Relaxed structures: F-43m CdTe(110) on P43212 Cu2S(100)

3 cells of CdTe(110) on 2 of Cu2S(100), with [1-1-2] along [010]; the film is strained by −0.7% and −1.7% in the plane and +1.3% along its normal. The learned potential PET-MAD placed the film on the substrate, for up to three pairs of terminations. DFT then relaxed up to 6 Å on each side of the interface, with the rest of the substrate held and the rest of the film rigid, and the same atoms of each slab alone.

The interface (30 Cd, 96 Cu, 48 S and 30 Te atoms), relaxed in r2SCAN+rVV10:
204
Lattice="7.9366 0 0 0 11.1164 0 0 0 60.48" pbc="T T F"
S 3.111 5.199 6.634
S 7.079 5.199 6.634
Cu 1.087 4.646 7.457
Cu 5.055 4.646 7.457
Cu 2.47 6.883 7.781
Cu 6.438 6.883 7.781
S 1.668 2.598 8.82
S 5.637 2.598 8.82
Cu 3.044 4.659 8.915
Cu 7.012 4.659 8.915
S 1.755 8.557 8.923
S 5.724 8.557 8.923
Cu 0.514 6.674 9.45
Cu 4.482 6.674 9.45
Cu 3.607 1.923 9.581
Cu 7.575 1.923 9.581
Cu 3.752 9.268 9.747
Cu 7.72 9.268 9.747
Cu 1.048 4.15 10.275
Cu 5.016 4.15 10.275
Cu 2.303 7.587 10.934
Cu 6.271 7.587 10.934
S 3.871 0.056 10.958
S 7.839 0.056 10.958
Cu 1.544 1.724 11.126
Cu 5.513 1.724 11.126
S 3.486 5.53 11.157
S 7.454 5.53 11.157
Cu 1.878 10.222 11.698
Cu 5.847 10.222 11.698
Cu 0.033 3.752 12.559
Cu 4.001 3.752 12.559
Cu 3.316 0.922 13.038
Cu 7.284 0.922 13.038
S 1.994 2.779 13.042
S 5.962 2.779 13.042
Cu 0.652 6.48 13.027
Cu 4.62 6.48 13.027
S 1.974 8.337 13.022
S 5.942 8.337 13.022
Cu 0.005 9.259 13.684
Cu 3.974 9.259 13.684
Cu 1.99 4.636 14.364
Cu 5.958 4.636 14.364
S 0.01 0 15.006
S 3.978 0 15.006
Cu 1.332 1.857 15.011
Cu 5.3 1.857 15.011
S 3.958 5.558 15.026
S 7.927 5.558 15.026
Cu 2.636 7.415 15.022
Cu 6.605 7.415 15.022
Cu 1.979 10.194 15.669
Cu 5.947 10.194 15.669
Cu 3.963 3.701 16.348
Cu 7.931 3.701 16.348
Cu 3.316 0.922 17.006
Cu 7.284 0.922 17.006
S 1.994 2.779 17.01
S 5.962 2.779 17.01
Cu 0.652 6.48 16.995
Cu 4.62 6.48 16.995
S 1.974 8.337 16.991
S 5.942 8.337 16.991
Cu 0.005 9.259 17.653
Cu 3.974 9.259 17.653
Cu 1.99 4.636 18.332
Cu 5.958 4.636 18.332
S 0.01 0 18.975
S 3.978 0 18.975
Cu 1.332 1.857 18.979
Cu 5.3 1.857 18.979
S 3.958 5.558 18.994
S 7.927 5.558 18.994
Cu 2.636 7.415 18.99
Cu 6.605 7.415 18.99
Cu 1.979 10.194 19.637
Cu 5.947 10.194 19.637
Cu 3.963 3.701 20.317
Cu 7.931 3.701 20.317
Cu 3.316 0.922 20.974
Cu 7.284 0.922 20.974
S 1.994 2.779 20.979
S 5.962 2.779 20.979
Cu 0.652 6.48 20.963
Cu 4.62 6.48 20.963
S 1.974 8.337 20.959
S 5.942 8.337 20.959
Cu 0.005 9.259 21.621
Cu 3.974 9.259 21.621
Cu 1.99 4.636 22.301
Cu 5.958 4.636 22.301
S 0.01 0 22.943
S 3.978 0 22.943
Cu 1.332 1.857 22.948
Cu 5.3 1.857 22.948
S 3.958 5.558 22.963
S 7.927 5.558 22.963
Cu 2.636 7.415 22.958
Cu 6.605 7.415 22.958
Cu 1.979 10.194 23.605
Cu 5.947 10.194 23.605
Cu 3.963 3.701 24.285
Cu 7.931 3.701 24.285
Cu 3.316 0.922 24.942
Cu 7.284 0.922 24.942
S 1.994 2.779 24.947
S 5.962 2.779 24.947
Cu 0.652 6.48 24.932
Cu 4.62 6.48 24.932
S 1.974 8.337 24.927
S 5.942 8.337 24.927
Cu 0.068 9.493 25.671
Cu 3.992 8.956 26.028
Cu 1.693 4.586 26.329
Cu 5.623 4.562 26.314
S 4.366 0.106 26.793
S 7.643 5.477 26.846
S 3.681 5.561 26.857
Cu 6.71 7.669 26.884
Cu 2.149 10.704 26.851
S 0.021 0.264 27.009
Cu 1.588 2.062 27.075
Cu 5.669 2.081 27.168
Cu 1.944 8.037 27.168
Cu 5.759 9.776 27.872
Cu 4.389 7.251 28.05
Cu 4.27 3.884 28.318
Cu 0.161 3.857 28.413
Cu 0.219 9.491 28.42
Cu 3.338 1.14 28.644
Cu 0.263 6.734 28.613
Cu 3.421 9.455 28.557
S 2.217 3.172 28.965
Cu 7.069 0.804 29.096
S 6.127 3.012 29.189
S 6.184 7.931 29.155
S 1.838 8.059 29.433
Cu 1.324 1.647 30.183
S 3.988 10.74 30.285
Cu 6.297 9.921 30.438
Cu 1.727 10.215 30.379
Cu 4.967 1.667 30.538
S 0.024 0.264 31.197
Te 0.666 5.402 32.24
Te 3.585 2.053 32.722
Cd 0.789 2.645 32.719
Te 5.793 8.957 32.799
Cd 3.345 10.388 32.988
Cd 6.21 6.262 33.214
Cd 1.702 6.228 34.762
Te 7.354 1.699 34.981
Te 1.909 9.074 34.993
Cd 7.2 10.001 34.961
Te 4.439 5.428 35.128
Cd 4.745 2.661 35.165
Te 3.279 1.722 37.331
Cd 0.612 2.617 37.332
Te 0.633 5.428 37.331
Cd 5.903 6.323 37.332
Te 5.924 9.133 37.331
Cd 3.258 10.028 37.332
Te 7.247 1.722 39.668
Cd 4.58 2.617 39.67
Te 4.602 5.428 39.668
Cd 1.935 6.323 39.67
Te 1.956 9.133 39.668
Cd 7.226 10.028 39.67
Te 3.279 1.722 42.006
Cd 0.612 2.617 42.007
Te 0.633 5.428 42.006
Cd 5.903 6.323 42.007
Te 5.924 9.133 42.006
Cd 3.258 10.028 42.007
Te 7.247 1.722 44.343
Cd 4.58 2.617 44.344
Te 4.602 5.428 44.343
Cd 1.935 6.323 44.344
Te 1.956 9.133 44.343
Cd 7.226 10.028 44.344
Te 3.279 1.722 46.68
Cd 0.612 2.617 46.682
Te 0.633 5.428 46.68
Cd 5.903 6.323 46.682
Te 5.924 9.133 46.68
Cd 3.258 10.028 46.682
Te 7.247 1.722 49.017
Cd 4.58 2.617 49.019
Te 4.602 5.428 49.017
Cd 1.935 6.323 49.019
Te 1.956 9.133 49.017
Cd 7.226 10.028 49.019
Te 3.23 1.686 51.299
Te 0.584 5.392 51.299
Te 5.875 9.097 51.299
Cd 0.547 2.57 51.443
Cd 5.838 6.276 51.443
Cd 3.193 9.981 51.443
Cd 4.979 2.881 53.075
Cd 2.333 6.586 53.075
Cd 7.624 10.292 53.075
Te 7.385 1.804 53.903
Te 4.739 5.51 53.903
Te 2.094 9.215 53.903

The strained slab of F-43m CdTe(110) alone (30 Cd and 30 Te atoms), relaxed in r2SCAN+rVV10:
60
Lattice="7.9366 0 0 0 11.1164 0 0 0 34.56" pbc="T T F"
Te 3.39 1.819 6.554
Te 0.742 5.525 6.554
Te 6.034 9.231 6.553
Cd 0.98 2.893 7.374
Cd 6.27 6.6 7.373
Cd 3.625 10.305 7.373
Cd 4.488 2.594 9.011
Cd 1.842 6.3 9.011
Cd 7.133 10.006 9.011
Te 7.171 1.71 9.156
Te 4.526 5.414 9.156
Te 1.879 9.12 9.156
Te 3.246 1.751 11.435
Cd 0.579 2.646 11.437
Te 0.6 5.457 11.435
Cd 5.87 6.351 11.437
Te 5.891 9.162 11.435
Cd 3.225 10.057 11.437
Te 7.214 1.751 13.772
Cd 4.548 2.646 13.774
Te 4.569 5.457 13.772
Cd 1.902 6.351 13.774
Te 1.923 9.162 13.772
Cd 7.193 10.057 13.774
Te 3.246 1.751 16.11
Cd 0.579 2.646 16.111
Te 0.6 5.457 16.11
Cd 5.87 6.351 16.111
Te 5.891 9.162 16.11
Cd 3.225 10.057 16.111
Te 7.214 1.751 18.447
Cd 4.548 2.646 18.448
Te 4.569 5.457 18.447
Cd 1.902 6.351 18.448
Te 1.923 9.162 18.447
Cd 7.193 10.057 18.448
Te 3.246 1.751 20.784
Cd 0.579 2.646 20.786
Te 0.6 5.457 20.784
Cd 5.87 6.351 20.786
Te 5.891 9.162 20.784
Cd 3.225 10.057 20.786
Te 7.214 1.751 23.122
Cd 4.548 2.646 23.123
Te 4.569 5.457 23.122
Cd 1.902 6.351 23.123
Te 1.923 9.162 23.122
Cd 7.193 10.057 23.123
Te 3.197 1.715 25.404
Te 0.551 5.42 25.404
Te 5.842 9.126 25.404
Cd 0.514 2.599 25.547
Cd 5.805 6.305 25.547
Cd 3.16 10.01 25.547
Cd 4.946 2.91 27.179
Cd 2.3 6.615 27.179
Cd 7.591 10.321 27.179
Te 7.352 1.833 28.007
Te 4.706 5.538 28.007
Te 2.061 9.244 28.007
